Relaxed structures: Zn0.5625Cd0.4375Se/Zn0.625Mg0.375Se0.75Te0.25 on InP(001)

Each layer is strained to the substrate's lattice, and an alloy is one quasirandom cell.

Bulk Zn0.625Mg0.375Se0.75Te0.25, strained in its (001) plane (6 Mg, 12 Se, 4 Te and 10 Zn atoms), relaxed in r2SCAN+rVV10:
32
Lattice="8.3226 0 0 0 8.3226 0 0 0 11.7074" pbc="T T T"
Zn 0.1 0.018 0.715
Zn 4.051 0.024 0.849
Zn 0.047 4.13 0.824
Zn 4.129 4.123 0.959
Se 2.045 0.003 2.244
Te 6.272 0.037 2.197
Se 6.277 4.083 2.226
Se 2.051 4.155 2.292
Zn 2.069 2.062 3.622
Zn 2.062 6.258 3.617
Zn 6.257 2.122 3.721
Mg 6.237 6.131 3.771
Se 0.04 2.059 5.025
Se 4.122 2.065 5.026
Se 0.107 6.284 5.09
Se 4.034 6.285 5.101
Zn 0.097 0.035 6.416
Zn 4.024 0.042 6.454
Mg 0.056 4.152 6.5
Mg 4.103 4.154 6.555
Te 6.248 0.003 7.873
Se 6.271 4.183 7.941
Se 2.037 0.079 7.952
Se 2.045 4.097 8.068
Mg 1.963 6.258 9.44
Zn 1.999 2.069 9.459
Mg 6.398 2.193 9.513
Mg 6.36 6.154 9.554
Te 4.094 2.101 11.015
Se 0.113 2.101 11.058
Se 0.042 6.207 11.135
Te 4.123 6.205 11.107

A superlattice of the two layers (11 Cd, 7 Mg, 43 Se, 5 Te and 30 Zn atoms), relaxed in r2SCAN:
96
Lattice="8.3226 0 0 0 8.3226 0 0 0 34.9496" pbc="T T T"
Zn 4.131 0.043 0.514
Zn 0.034 0.034 0.555
Cd 4.102 4.135 0.632
Zn 0.079 4.13 0.665
Se 6.232 0.01 1.827
Se 2.094 0.117 1.948
Se 6.352 4.168 2.026
Se 1.989 4.052 2.201
Zn 2.06 1.994 3.548
Cd 6.256 6.325 3.543
Cd 6.245 2.017 3.552
Cd 2.073 6.332 3.551
Se 0.111 1.946 5.038
Se 4.037 1.959 5.022
Se 4.166 6.35 5.159
Se -0.001 6.352 5.175
Zn 0.033 0.031 6.574
Zn 4.118 0.034 6.572
Cd 0.048 4.106 6.565
Cd 4.109 4.112 6.568
Se 6.247 0.118 7.871
Se 2.062 0.004 8.002
Se 6.241 4.045 8.11
Se 2.077 4.164 8.245
Zn 6.264 2.003 9.449
Zn 2.054 2.012 9.471
Zn 2.052 6.318 9.48
Cd 6.268 6.318 9.461
Se 4.164 1.931 10.763
Se 8.316 2.04 10.859
Se 4.047 6.376 10.894
Se 0.112 6.266 10.989
Cd 4.135 4.111 12.243
Zn 0.031 0.035 12.321
Zn 4.122 0.039 12.322
Zn 0.027 4.114 12.253
Se 6.237 0.007 13.614
Se 2.075 0.129 13.737
Se 1.97 4.032 13.749
Se 6.352 4.158 13.664
Zn 2.05 2.093 15.245
Cd 2.056 6.234 15.191
Cd 6.251 2.066 15.273
Cd 6.259 6.261 15.255
Se 4.025 2.107 16.718
Se 0.118 2.092 16.767
Se 4.131 6.213 16.819
Se 0.022 6.224 16.869
Zn 0.104 0.026 18.115
Zn 4.025 0.026 18.066
Zn 0.026 4.13 18.2
Zn 4.129 4.13 18.177
Te 6.211 0.047 19.49
Se 6.227 4.092 19.533
Se 2.084 0.001 19.57
Se 2.087 4.159 19.59
Zn 2.09 2.072 20.937
Zn 2.09 6.251 20.941
Zn 6.213 2.125 21.025
Mg 6.213 6.146 21.074
Se 0.024 2.06 22.314
Se 4.115 2.066 22.375
Se 0.096 6.273 22.387
Se 4.042 6.269 22.452
Zn 0.088 0.034 23.72
Zn 4.026 0.035 23.79
Mg 0.04 4.139 23.818
Mg 4.105 4.14 23.909
Te 6.252 8.321 25.206
Se 2.027 0.084 25.269
Se 6.272 4.169 25.291
Se 2.032 4.1 25.392
Zn 1.999 2.071 26.788
Mg 1.97 6.268 26.751
Mg 6.38 2.176 26.863
Mg 6.367 6.151 26.888
Se 0.11 2.103 28.382
Te 4.083 2.089 28.375
Se 0.057 6.212 28.448
Te 4.124 6.22 28.446
Zn 0.109 0.019 29.741
Zn 4.059 0.017 29.946
Zn 0.074 4.137 29.85
Zn 4.128 4.133 30.006
Se 6.3 4.103 31.246
Se 2.022 0 31.315
Te 6.312 0.034 31.265
Se 2.052 4.162 31.356
Zn 2.046 2.068 32.693
Zn 6.308 2.16 32.749
Zn 2.043 6.256 32.708
Mg 6.3 6.111 32.832
Se 4.157 2.022 34.001
Se 4.075 6.322 34.093
Se 0.034 2.12 34.153
Se 0.116 6.21 34.248
